Relaxed surfaces of Li2FeS2O8 (P21/c)

Miller indices refer to the conventional cell with roughly a = 5.1 Å, b = 8.3 Å, c = 9.0 Å, beta = 121.9°. A slab's termination, or an adsorbate's site, needn't be the most stable one. Unless it was free, the lattice is the bulk crystal's, which may come from another functional.

A (011) slab (8 Fe, 16 Li, 64 O and 16 S atoms), relaxed in r2SCAN:
104
Lattice="9.994 0 0 -4.6587 11.0555 0 0 0 26.3911" pbc="T T F"
O 0.513 4.383 7.19
O 5.51 4.383 7.19
Li 2.218 3.663 7.955
Li 7.215 3.663 7.955
O 0.199 6.608 8.142
O 5.196 6.608 8.142
S 0.097 5.169 8.345
S 5.094 5.169 8.345
O -1.338 4.84 8.699
O 3.659 4.84 8.699
O 2.537 2.048 8.967
O 7.534 2.048 8.967
Li 0.642 8.097 9.1
Li 5.639 8.097 9.1
O 0.945 4.721 9.504
O 5.942 4.721 9.504
O -2.505 7.57 9.818
O 2.492 7.569 9.818
O -0.776 9.284 9.928
O 4.221 9.284 9.928
O -3.135 9.852 9.86
O 1.862 9.852 9.861
S 2.383 2.006 10.41
S 7.381 2.006 10.41
Fe 2.669 5.401 10.392
Fe 7.666 5.401 10.392
S -2.145 8.88 10.393
S 2.852 8.88 10.393
Fe 0.289 10.951 10.632
Fe 5.286 10.951 10.633
O 0.951 1.687 10.76
O 5.948 1.687 10.76
O 3.234 0.956 11.042
O 8.231 0.956 11.042
O 2.781 3.281 11.067
O 7.778 3.281 11.066
O -0.66 6.163 11.456
O 4.337 6.163 11.456
Li -0.42 2.701 11.87
Li 4.577 2.701 11.87
O -2.156 8.849 11.86
O 2.841 8.849 11.86
O 1.657 6.044 12.164
O 6.654 6.044 12.164
S 0.254 5.72 12.531
S 5.251 5.72 12.531
O 0.486 10.546 12.66
O 5.483 10.546 12.66
O 0.131 4.288 12.804
O 5.128 4.288 12.804
Li -1.939 7.215 12.97
Li 3.058 7.215 12.97
Li -2.72 9.849 13.421
Li 2.277 9.85 13.421
O -0.131 1.721 13.587
O 4.866 1.721 13.587
O -0.147 6.519 13.731
O 4.85 6.519 13.731
S 4.743 0.289 13.86
S 9.74 0.289 13.86
O -1.319 11.021 14.227
O 3.678 11.021 14.227
Li 0.42 3.308 14.521
Li 5.417 3.308 14.521
O -2.503 8.216 14.531
O 2.494 8.216 14.531
O -3.999 10.901 14.935
O 0.998 10.901 14.935
O 2.216 2.728 15.325
O 7.213 2.727 15.325
O 1.763 5.053 15.349
O 6.76 5.053 15.349
O -0.951 4.322 15.631
O 4.046 4.322 15.631
Fe 0.05 6.113 15.759
Fe 5.047 6.113 15.759
Fe 2.328 0.608 15.999
Fe 7.325 0.608 15.999
S 2.613 4.003 15.981
S 7.611 4.003 15.981
S -2.514 8.185 15.998
S 2.483 8.185 15.998
O -1.523 7.212 16.531
O 3.474 7.212 16.531
O 1.114 7.781 16.463
O 6.111 7.781 16.463
O -2.153 9.495 16.574
O 2.844 9.495 16.574
O 4.052 1.288 16.887
O 9.049 1.288 16.887
Li -0.303 8.968 17.291
Li 4.694 8.968 17.291
O 2.46 3.961 17.424
O 7.457 3.961 17.424
O 1.338 1.169 17.692
O 6.335 1.169 17.692
S -0.097 0.84 18.046
S 4.9 0.84 18.046
O 0.139 10.457 18.249
O 5.136 10.457 18.249
Li 2.779 2.346 18.436
Li 7.776 2.346 18.436
O -0.513 1.626 19.201
O 4.484 1.626 19.201

A (011) slab with CO added as an adsorbate (1 C, 8 Fe, 16 Li, 65 O and 16 S atoms), relaxed in r2SCAN with the first 74 atoms held:
106
Lattice="9.994 0 0 -4.6587 11.0555 0 0 0 26.3911" pbc="T T F"
O 0.513 4.383 5.94
O 5.51 4.383 5.94
Li 2.218 3.663 6.705
Li 7.215 3.663 6.705
O 0.199 6.608 6.892
O 5.196 6.608 6.892
S 0.097 5.169 7.095
S 5.094 5.169 7.095
O -1.338 4.84 7.449
O 3.659 4.84 7.449
O 2.537 2.048 7.717
O 7.534 2.048 7.717
Li 0.642 8.097 7.85
Li 5.639 8.097 7.85
O 0.945 4.721 8.254
O 5.942 4.721 8.254
O -2.505 7.57 8.568
O 2.492 7.569 8.568
O -3.135 9.852 8.61
O 1.862 9.852 8.611
O -0.776 9.284 8.678
O 4.221 9.284 8.678
Fe 2.669 5.401 9.142
Fe 7.666 5.401 9.142
S -2.145 8.88 9.143
S 2.852 8.88 9.143
S 2.383 2.006 9.16
S 7.381 2.006 9.16
Fe 0.289 10.951 9.382
Fe 5.286 10.951 9.383
O 0.951 1.687 9.51
O 5.948 1.687 9.51
O 3.234 0.956 9.792
O 8.231 0.956 9.792
O 2.781 3.281 9.817
O 7.778 3.281 9.816
O -0.66 6.163 10.206
O 4.337 6.163 10.206
Li -0.42 2.701 10.62
Li 4.577 2.701 10.62
O -2.156 8.849 10.61
O 2.841 8.849 10.61
O 1.657 6.044 10.914
O 6.654 6.044 10.914
S 0.254 5.72 11.281
S 5.251 5.72 11.281
O 0.486 10.546 11.41
O 5.483 10.546 11.41
O 0.131 4.288 11.554
O 5.128 4.288 11.554
Li -1.939 7.215 11.72
Li 3.058 7.215 11.72
Li -2.72 9.849 12.171
Li 2.277 9.85 12.171
O -0.131 1.721 12.337
O 4.866 1.721 12.337
O -0.147 6.519 12.481
O 4.85 6.519 12.481
S 4.743 0.289 12.61
S 9.74 0.289 12.61
O -1.319 11.021 12.977
O 3.678 11.021 12.977
Li 0.42 3.308 13.271
Li 5.417 3.308 13.271
O -2.503 8.216 13.281
O 2.494 8.216 13.281
O -3.999 10.901 13.685
O 0.998 10.901 13.685
O 2.216 2.728 14.075
O 7.213 2.727 14.075
O 1.763 5.053 14.099
O 6.76 5.053 14.099
O -0.951 4.322 14.381
O 4.046 4.322 14.381
Fe 0.044 6.117 14.508
Fe 5.053 6.111 14.545
Fe 2.33 0.606 14.744
Fe 7.323 0.609 14.744
S 2.614 4.003 14.728
S 7.611 4.003 14.73
S -2.514 8.191 14.747
S 2.472 8.193 14.747
O 1.1 7.791 15.206
O 6.107 7.806 15.209
O -1.534 7.211 15.284
O 3.459 7.226 15.29
O -2.139 9.501 15.318
O 2.828 9.506 15.32
O 4.055 1.29 15.629
O 9.046 1.285 15.645
Li -0.301 8.985 16.041
Li 4.685 8.973 16.023
O 2.459 3.959 16.173
O 7.464 3.955 16.174
O 1.339 1.16 16.44
O 6.335 1.172 16.44
S -0.095 0.832 16.799
S 4.898 0.853 16.794
O 5.087 5.61 17.04
O 5.136 10.449 17
O 0.13 10.472 17.015
Li 2.756 2.341 17.192
Li 7.794 2.333 17.168
O 4.483 1.655 17.94
O -0.504 1.617 17.958
C 4.698 5.146 17.994

A (011) slab with CO added as an adsorbate (1 C, 8 Fe, 16 Li, 65 O and 16 S atoms, net moment 1.5 μB), relaxed in r2SCAN with the first 74 atoms held:
106
Lattice="9.994 0 0 -4.6587 11.0555 0 0 0 26.3911" pbc="T T F"
O 0.513 4.383 5.94
O 5.51 4.383 5.94
Li 2.218 3.663 6.705
Li 7.215 3.663 6.705
O 0.199 6.608 6.892
O 5.196 6.608 6.892
S 0.097 5.169 7.095
S 5.094 5.169 7.095
O -1.338 4.84 7.449
O 3.659 4.84 7.449
O 2.537 2.048 7.717
O 7.534 2.048 7.717
Li 0.642 8.097 7.85
Li 5.639 8.097 7.85
O 0.945 4.721 8.254
O 5.942 4.721 8.254
O -2.505 7.57 8.568
O 2.492 7.569 8.568
O -3.135 9.852 8.61
O 1.862 9.852 8.611
O -0.776 9.284 8.678
O 4.221 9.284 8.678
Fe 2.669 5.401 9.142
Fe 7.666 5.401 9.142
S -2.145 8.88 9.143
S 2.852 8.88 9.143
S 2.383 2.006 9.16
S 7.381 2.006 9.16
Fe 0.289 10.951 9.382
Fe 5.286 10.951 9.383
O 0.951 1.687 9.51
O 5.948 1.687 9.51
O 3.234 0.956 9.792
O 8.231 0.956 9.792
O 2.781 3.281 9.817
O 7.778 3.281 9.816
O -0.66 6.163 10.206
O 4.337 6.163 10.206
Li -0.42 2.701 10.62
Li 4.577 2.701 10.62
O -2.156 8.849 10.61
O 2.841 8.849 10.61
O 1.657 6.044 10.914
O 6.654 6.044 10.914
S 0.254 5.72 11.281
S 5.251 5.72 11.281
O 0.486 10.546 11.41
O 5.483 10.546 11.41
O 0.131 4.288 11.554
O 5.128 4.288 11.554
Li -1.939 7.215 11.72
Li 3.058 7.215 11.72
Li -2.72 9.849 12.171
Li 2.277 9.85 12.171
O -0.131 1.721 12.337
O 4.866 1.721 12.337
O -0.147 6.519 12.481
O 4.85 6.519 12.481
S 4.743 0.289 12.61
S 9.74 0.289 12.61
O -1.319 11.021 12.977
O 3.678 11.021 12.977
Li 0.42 3.308 13.271
Li 5.417 3.308 13.271
O -2.503 8.216 13.281
O 2.494 8.216 13.281
O -3.999 10.901 13.685
O 0.998 10.901 13.685
O 2.216 2.728 14.075
O 7.213 2.727 14.075
O 1.763 5.053 14.099
O 6.76 5.053 14.099
O -0.951 4.322 14.381
O 4.046 4.322 14.381
Fe 0.048 6.131 14.518
Fe 2.328 0.62 14.744
Fe 7.314 0.615 14.746
S 2.628 4.011 14.729
S 7.615 4.005 14.73
S -2.498 8.249 14.747
S 2.478 8.215 14.746
Fe 5.131 6.034 14.879
O 1.107 7.802 15.207
O 6.135 7.953 15.241
O -1.529 7.257 15.297
O 3.477 7.291 15.31
O -2.047 9.569 15.263
O 2.802 9.553 15.298
O 4.045 1.257 15.614
O 9.04 1.267 15.599
Li -0.287 8.969 16.059
Li 4.668 8.962 16.057
O 7.477 3.948 16.174
O 2.453 3.963 16.173
O 1.324 1.172 16.418
O 6.323 1.179 16.425
C 5.247 5.641 16.616
S -0.113 0.843 16.775
S 4.888 0.84 16.789
O 0.144 10.463 17.023
O 5.12 10.467 17.005
Li 2.751 2.389 17.216
Li 7.737 2.375 17.23
O 5.256 5.433 17.744
O -0.53 1.656 17.91
O 4.467 1.65 17.924

A (011) slab with H2O added as an adsorbate (8 Fe, 2 H, 16 Li, 65 O and 16 S atoms), relaxed in r2SCAN with the first 74 atoms held:
107
Lattice="9.994 0 0 -4.6587 11.0555 0 0 0 26.3911" pbc="T T F"
O 0.513 4.383 5.94
O 5.51 4.383 5.94
Li 2.218 3.663 6.705
Li 7.215 3.663 6.705
O 0.199 6.608 6.892
O 5.196 6.608 6.892
S 0.097 5.169 7.095
S 5.094 5.169 7.095
O -1.338 4.84 7.449
O 3.659 4.84 7.449
O 2.537 2.048 7.717
O 7.534 2.048 7.717
Li 0.642 8.097 7.85
Li 5.639 8.097 7.85
O 0.945 4.721 8.254
O 5.942 4.721 8.254
O -2.505 7.57 8.568
O 2.492 7.569 8.568
O -3.135 9.852 8.61
O 1.862 9.852 8.611
O -0.776 9.284 8.678
O 4.221 9.284 8.678
Fe 2.669 5.401 9.142
Fe 7.666 5.401 9.142
S -2.145 8.88 9.143
S 2.852 8.88 9.143
S 2.383 2.006 9.16
S 7.381 2.006 9.16
Fe 0.289 10.951 9.382
Fe 5.286 10.951 9.383
O 0.951 1.687 9.51
O 5.948 1.687 9.51
O 3.234 0.956 9.792
O 8.231 0.956 9.792
O 2.781 3.281 9.817
O 7.778 3.281 9.816
O -0.66 6.163 10.206
O 4.337 6.163 10.206
Li -0.42 2.701 10.62
Li 4.577 2.701 10.62
O -2.156 8.849 10.61
O 2.841 8.849 10.61
O 1.657 6.044 10.914
O 6.654 6.044 10.914
S 0.254 5.72 11.281
S 5.251 5.72 11.281
O 0.486 10.546 11.41
O 5.483 10.546 11.41
O 0.131 4.288 11.554
O 5.128 4.288 11.554
Li -1.939 7.215 11.72
Li 3.058 7.215 11.72
Li -2.72 9.849 12.171
Li 2.277 9.85 12.171
O -0.131 1.721 12.337
O 4.866 1.721 12.337
O -0.147 6.519 12.481
O 4.85 6.519 12.481
S 4.743 0.289 12.61
S 9.74 0.289 12.61
O -1.319 11.021 12.977
O 3.678 11.021 12.977
Li 0.42 3.308 13.271
Li 5.417 3.308 13.271
O -2.503 8.216 13.281
O 2.494 8.216 13.281
O -3.999 10.901 13.685
O 0.998 10.901 13.685
O 2.216 2.728 14.075
O 7.213 2.727 14.075
O 1.763 5.053 14.099
O 6.76 5.053 14.099
O -0.951 4.322 14.381
O 4.046 4.322 14.381
Fe 0.042 6.139 14.505
Fe 5.064 6.131 14.631
Fe 2.335 0.597 14.735
Fe 7.325 0.599 14.741
S 2.624 4.007 14.718
S 7.612 4.008 14.713
S -2.511 8.207 14.747
S 2.459 8.211 14.747
O 1.078 7.816 15.195
O 6.107 7.873 15.214
O -1.556 7.201 15.287
O 3.433 7.253 15.317
O -2.09 9.512 15.303
O 2.807 9.529 15.317
O 4.05 1.3 15.633
O 9.037 1.286 15.662
Li -0.288 9.028 16.048
Li 4.657 8.917 16.098
O 2.488 3.969 16.176
O 7.455 3.962 16.172
O 1.338 1.146 16.432
O 6.335 1.195 16.435
O 5.158 5.514 16.709
S -0.092 0.821 16.804
S 4.901 0.884 16.8
H 5.904 4.893 16.778
H 4.355 5.008 16.897
O 5.132 10.439 17.002
Li 7.83 2.313 17.139
O 0.129 10.51 17.053
Li 2.739 2.319 17.157
O 4.49 1.715 17.93
O -0.487 1.607 17.967

A (011) slab (8 Fe, 16 Li, 64 O and 16 S atoms), relaxed in HSE06+D4 with the first 74 atoms held:
104
Lattice="9.994 0 0 -4.6587 11.0555 0 0 0 26.3911" pbc="T T F"
O 0.513 4.383 5.94
O 5.51 4.383 5.94
Li 2.218 3.663 6.705
Li 7.215 3.663 6.705
O 0.199 6.608 6.892
O 5.196 6.608 6.892
S 0.097 5.169 7.095
S 5.094 5.169 7.095
O -1.338 4.84 7.449
O 3.659 4.84 7.449
O 2.537 2.048 7.717
O 7.534 2.048 7.717
Li 0.642 8.097 7.85
Li 5.639 8.097 7.85
O 0.945 4.721 8.254
O 5.942 4.721 8.254
O -2.505 7.57 8.568
O 2.492 7.569 8.568
O -3.135 9.852 8.61
O 1.862 9.852 8.611
O -0.776 9.284 8.678
O 4.221 9.284 8.678
Fe 2.669 5.401 9.142
Fe 7.666 5.401 9.142
S -2.145 8.88 9.143
S 2.852 8.88 9.143
S 2.383 2.006 9.16
S 7.381 2.006 9.16
Fe 0.289 10.951 9.382
Fe 5.286 10.951 9.383
O 0.951 1.687 9.51
O 5.948 1.687 9.51
O 3.234 0.956 9.792
O 8.231 0.956 9.792
O 2.781 3.281 9.817
O 7.778 3.281 9.816
O -0.66 6.163 10.206
O 4.337 6.163 10.206
Li -0.42 2.701 10.62
Li 4.577 2.701 10.62
O -2.156 8.849 10.61
O 2.841 8.849 10.61
O 1.657 6.044 10.914
O 6.654 6.044 10.914
S 0.254 5.72 11.281
S 5.251 5.72 11.281
O 0.486 10.546 11.41
O 5.483 10.546 11.41
O 0.131 4.288 11.554
O 5.128 4.288 11.554
Li -1.939 7.215 11.72
Li 3.058 7.215 11.72
Li -2.72 9.849 12.171
Li 2.277 9.85 12.171
O -0.131 1.721 12.337
O 4.866 1.721 12.337
O -0.147 6.519 12.481
O 4.85 6.519 12.481
S 4.743 0.289 12.61
S 9.74 0.289 12.61
O -1.319 11.021 12.977
O 3.678 11.021 12.977
Li 0.42 3.308 13.271
Li 5.417 3.308 13.271
O -2.503 8.216 13.281
O 2.494 8.216 13.281
O -3.999 10.901 13.685
O 0.998 10.901 13.685
O 2.216 2.728 14.075
O 7.213 2.727 14.075
O 1.763 5.053 14.099
O 6.76 5.053 14.099
O -0.951 4.322 14.381
O 4.046 4.322 14.381
Fe 0.053 6.119 14.509
Fe 5.05 6.119 14.509
Fe 2.327 0.611 14.747
Fe 7.324 0.611 14.747
S 2.615 4.004 14.72
S 7.612 4.004 14.72
S -2.51 8.191 14.742
S 2.487 8.191 14.742
O 1.126 7.796 15.209
O 6.123 7.796 15.209
O -1.524 7.226 15.272
O 3.473 7.226 15.272
O -2.143 9.495 15.308
O 2.854 9.495 15.308
O 4.06 1.286 15.63
O 9.057 1.286 15.63
Li -0.29 8.989 16.026
Li 4.707 8.989 16.026
O 2.462 3.961 16.158
O 7.459 3.961 16.158
O 1.328 1.18 16.443
O 6.325 1.18 16.443
S -0.098 0.848 16.786
S 4.899 0.848 16.786
O 0.141 10.469 16.988
O 5.138 10.469 16.988
Li 2.774 2.352 17.17
Li 7.771 2.352 17.17
O -0.527 1.629 17.933
O 4.47 1.629 17.933

A (011) slab with CO added as an adsorbate (1 C, 8 Fe, 16 Li, 65 O and 16 S atoms), relaxed in HSE06+D4 with the first 74 atoms held:
106
Lattice="9.994 0 0 -4.6587 11.0555 0 0 0 26.3911" pbc="T T F"
O 0.513 4.383 5.94
O 5.51 4.383 5.94
Li 2.218 3.663 6.705
Li 7.215 3.663 6.705
O 0.199 6.608 6.892
O 5.196 6.608 6.892
S 0.097 5.169 7.095
S 5.094 5.169 7.095
O -1.338 4.84 7.449
O 3.659 4.84 7.449
O 2.537 2.048 7.717
O 7.534 2.048 7.717
Li 0.642 8.097 7.85
Li 5.639 8.097 7.85
O 0.945 4.721 8.254
O 5.942 4.721 8.254
O -2.505 7.57 8.568
O 2.492 7.569 8.568
O -3.135 9.852 8.61
O 1.862 9.852 8.611
O -0.776 9.284 8.678
O 4.221 9.284 8.678
Fe 2.669 5.401 9.142
Fe 7.666 5.401 9.142
S -2.145 8.88 9.143
S 2.852 8.88 9.143
S 2.383 2.006 9.16
S 7.381 2.006 9.16
Fe 0.289 10.951 9.382
Fe 5.286 10.951 9.383
O 0.951 1.687 9.51
O 5.948 1.687 9.51
O 3.234 0.956 9.792
O 8.231 0.956 9.792
O 2.781 3.281 9.817
O 7.778 3.281 9.816
O -0.66 6.163 10.206
O 4.337 6.163 10.206
Li -0.42 2.701 10.62
Li 4.577 2.701 10.62
O -2.156 8.849 10.61
O 2.841 8.849 10.61
O 1.657 6.044 10.914
O 6.654 6.044 10.914
S 0.254 5.72 11.281
S 5.251 5.72 11.281
O 0.486 10.546 11.41
O 5.483 10.546 11.41
O 0.131 4.288 11.554
O 5.128 4.288 11.554
Li -1.939 7.215 11.72
Li 3.058 7.215 11.72
Li -2.72 9.849 12.171
Li 2.277 9.85 12.171
O -0.131 1.721 12.337
O 4.866 1.721 12.337
O -0.147 6.519 12.481
O 4.85 6.519 12.481
S 4.743 0.289 12.61
S 9.74 0.289 12.61
O -1.319 11.021 12.977
O 3.678 11.021 12.977
Li 0.42 3.308 13.271
Li 5.417 3.308 13.271
O -2.503 8.216 13.281
O 2.494 8.216 13.281
O -3.999 10.901 13.685
O 0.998 10.901 13.685
O 2.216 2.728 14.075
O 7.213 2.727 14.075
O 1.763 5.053 14.099
O 6.76 5.053 14.099
O -0.951 4.322 14.381
O 4.046 4.322 14.381
Fe 0.05 6.125 14.508
Fe 5.057 6.123 14.537
Fe 2.329 0.613 14.742
Fe 7.322 0.616 14.742
S 2.617 4.004 14.716
S 7.614 4.004 14.718
S -2.505 8.198 14.742
S 2.483 8.2 14.741
O 1.119 7.81 15.207
O 6.124 7.824 15.208
O -1.531 7.222 15.271
O 3.466 7.238 15.275
O -2.121 9.501 15.301
O 2.849 9.507 15.303
O 4.064 1.292 15.612
O 9.055 1.285 15.631
Li -0.278 9.023 16.019
Li 4.709 9.004 16.007
O 2.459 3.959 16.156
O 7.466 3.955 16.156
O 1.328 1.183 16.442
O 6.324 1.198 16.441
S -0.097 0.849 16.786
S 4.896 0.872 16.779
O 0.136 10.495 16.999
O 5.142 10.47 16.987
O 5.094 5.602 17.116
Li 7.788 2.35 17.155
Li 2.749 2.358 17.181
O -0.526 1.629 17.934
O 4.46 1.667 17.914
C 4.679 5.116 18.041
